Relaxed structures from a DFT study of atomic H adsorbed on Si-terminated tetragonal MoSi2(112) precovered with 14.5 Si per nm²

They can include metastable forms and reference structures, such as a clean host or a free molecule. Learned potentials proposed many of the starting structures, and made any amorphous part.

A slab (HMo24Si78), relaxed in rev-vdW-DF2 with the first 48 atoms held:
103
Lattice="12.8556 0 0 -3.222 9.6417 0 0 0 27.5" pbc="T T F"
Si 3.178 3.18 6
Si 9.606 3.18 6
Si -0.039 6.394 6
Si 6.389 6.394 6
Si 3.172 9.608 6
Si 9.6 9.608 6
Si 5.609 2.397 6.673
Si 12.036 2.397 6.673
Si 2.392 5.611 6.673
Si 8.82 5.611 6.673
Si -0.825 8.825 6.673
Si 5.603 8.825 6.673
Mo 1.581 1.583 7.321
Mo 8.009 1.583 7.321
Mo 4.793 4.797 7.321
Mo 11.22 4.797 7.321
Mo 1.576 8.011 7.321
Mo 8.004 8.011 7.321
Si 3.982 0.769 7.968
Si 10.41 0.769 7.968
Si 0.765 3.983 7.968
Si 7.193 3.983 7.968
Si 3.977 7.197 7.968
Si 10.404 7.197 7.968
Si 3.196 3.199 8.641
Si 9.624 3.199 8.641
Si -0.02 6.413 8.641
Si 6.407 6.413 8.641
Si 3.191 9.627 8.641
Si 9.619 9.627 8.641
Mo 5.597 2.385 9.289
Mo 12.024 2.385 9.289
Mo 2.38 5.599 9.289
Mo 8.808 5.599 9.289
Mo -0.836 8.813 9.289
Mo 5.591 8.813 9.289
Si 1.57 1.571 9.937
Si 7.997 1.571 9.937
Si 4.781 4.785 9.937
Si 11.209 4.785 9.937
Si 1.564 7.999 9.937
Si 7.992 7.999 9.937
Si 4 0.787 10.609
Si 10.428 0.787 10.609
Si 0.784 4.001 10.609
Si 7.212 4.001 10.609
Si 3.995 7.215 10.609
Si 10.423 7.215 10.609
Mo 6.406 6.407 11.203
Mo 3.182 3.201 11.287
Mo 9.617 3.18 11.282
Mo 3.187 9.619 11.305
Mo 9.601 9.623 11.292
Mo -0.036 6.408 11.36
Si 5.62 2.388 11.895
Si 12.022 2.38 11.936
Si 2.377 5.589 11.936
Si 8.78 5.613 11.912
Si -0.851 8.833 11.925
Si 5.584 8.8 11.904
Si 4.829 4.849 12.447
Si 11.192 4.816 12.479
Si 7.993 1.591 12.567
Si 8.029 8.007 12.563
Si 1.619 8.059 12.624
Si 1.581 1.598 12.686
Mo 4.027 0.825 13.207
Mo 7.225 4.019 13.199
Mo 4.038 7.184 13.162
Mo 10.381 0.779 13.308
Mo 0.727 4.037 13.319
Mo 10.41 7.208 13.315
Si 3.18 3.214 13.836
Si 9.595 3.202 13.841
Si 12.846 0.005 13.86
Si 6.314 0.021 13.978
Si 0.015 6.547 13.952
Si 6.198 8.016 14.303
Si 8.136 6.157 14.419
Si 5.457 2.749 14.49
Si 5.607 5.58 14.566
Si 2.306 5.98 14.601
Si -0.695 8.928 14.586
Si -0.616 2.33 14.684
Si 11.18 4.916 14.859
Si 8.402 0.949 15.047
Si 3.677 8.034 15.63
Si 7.721 3.111 15.706
Si 10.991 0.062 15.805
Si 3.555 1.474 15.769
Si 1.882 3.524 15.811
Si 9.774 8.103 15.853
Si 5.832 8.587 16.626
Si 0.782 1.605 16.691
Si 9.744 4.192 16.71
Si 4.892 5.001 16.773
Si 8.544 6.278 16.782
Si 11.398 2.171 16.931
Si 5.548 2.683 16.944
Si 2.544 5.56 16.965
Si -1.141 9.238 16.96
Si 6.394 6.563 17.768
H 6.45 6.674 19.266

A slab (HMo24Si78), relaxed in rev-vdW-DF2 with the first 48 atoms held:
103
Lattice="12.8556 0 0 -3.222 9.6417 0 0 0 27.5" pbc="T T F"
Si 3.178 3.18 6
Si 9.606 3.18 6
Si -0.039 6.394 6
Si 6.389 6.394 6
Si 3.172 9.608 6
Si 9.6 9.608 6
Si 5.609 2.397 6.673
Si 12.036 2.397 6.673
Si 2.392 5.611 6.673
Si 8.82 5.611 6.673
Si -0.825 8.825 6.673
Si 5.603 8.825 6.673
Mo 1.581 1.583 7.321
Mo 8.009 1.583 7.321
Mo 4.793 4.797 7.321
Mo 11.22 4.797 7.321
Mo 1.576 8.011 7.321
Mo 8.004 8.011 7.321
Si 3.982 0.769 7.968
Si 10.41 0.769 7.968
Si 0.765 3.983 7.968
Si 7.193 3.983 7.968
Si 3.977 7.197 7.968
Si 10.404 7.197 7.968
Si 3.196 3.199 8.641
Si 9.624 3.199 8.641
Si -0.02 6.413 8.641
Si 6.407 6.413 8.641
Si 3.191 9.627 8.641
Si 9.619 9.627 8.641
Mo 5.597 2.385 9.289
Mo 12.024 2.385 9.289
Mo 2.38 5.599 9.289
Mo 8.808 5.599 9.289
Mo -0.836 8.813 9.289
Mo 5.591 8.813 9.289
Si 1.57 1.571 9.937
Si 7.997 1.571 9.937
Si 4.781 4.785 9.937
Si 11.209 4.785 9.937
Si 1.564 7.999 9.937
Si 7.992 7.999 9.937
Si 4 0.787 10.609
Si 10.428 0.787 10.609
Si 0.784 4.001 10.609
Si 7.212 4.001 10.609
Si 3.995 7.215 10.609
Si 10.423 7.215 10.609
Mo 6.405 6.403 11.22
Mo 3.183 3.196 11.288
Mo 9.606 3.2 11.277
Mo 3.19 9.622 11.285
Mo 9.616 9.623 11.293
Mo -0.016 6.402 11.355
Si 5.607 2.396 11.892
Si 12.022 2.379 11.931
Si 8.775 5.623 11.918
Si -0.853 8.824 11.922
Si 2.382 5.571 11.981
Si 5.592 8.778 11.957
Si 7.995 1.599 12.543
Si 4.832 4.849 12.456
Si 11.192 4.813 12.46
Si 1.594 1.602 12.63
Si 8 8.03 12.568
Si 1.642 8.056 12.597
Mo 4.015 0.797 13.174
Mo 10.408 0.813 13.235
Mo 7.197 4.031 13.231
Mo 4.043 7.152 13.209
Mo 0.673 3.972 13.293
Mo -2.399 7.213 13.286
Si 3.229 3.198 13.83
Si 9.588 3.236 13.843
Si 12.809 0.004 13.881
Si 6.355 0.12 13.924
Si 0.095 6.449 13.93
Si 8.091 6.177 14.389
Si 5.492 2.624 14.514
Si 6.143 7.886 14.467
Si -0.579 8.764 14.553
Si 12.038 2.372 14.652
Si 5.527 5.474 14.677
Si 11.167 4.968 14.848
Si 2.331 6.292 14.868
Si 8.474 1.044 14.979
Si 1.701 3.145 15.621
Si 3.512 8.266 15.645
Si 3.472 1.281 15.727
Si 7.81 3.192 15.728
Si 7.591 9.615 15.743
Si 9.799 8.026 15.757
Si 0.75 1.072 16.379
Si 8.632 6.202 16.749
Si 9.874 4.146 16.77
Si 2.595 4.961 16.786
Si 5.593 8.679 16.818
Si 5.672 2.321 16.921
Si 4.912 4.574 16.885
Si 11.499 1.963 16.987
Si -1.01 8.925 16.959
Si 6.315 6.438 17.056
H 1.892 5.463 18.012
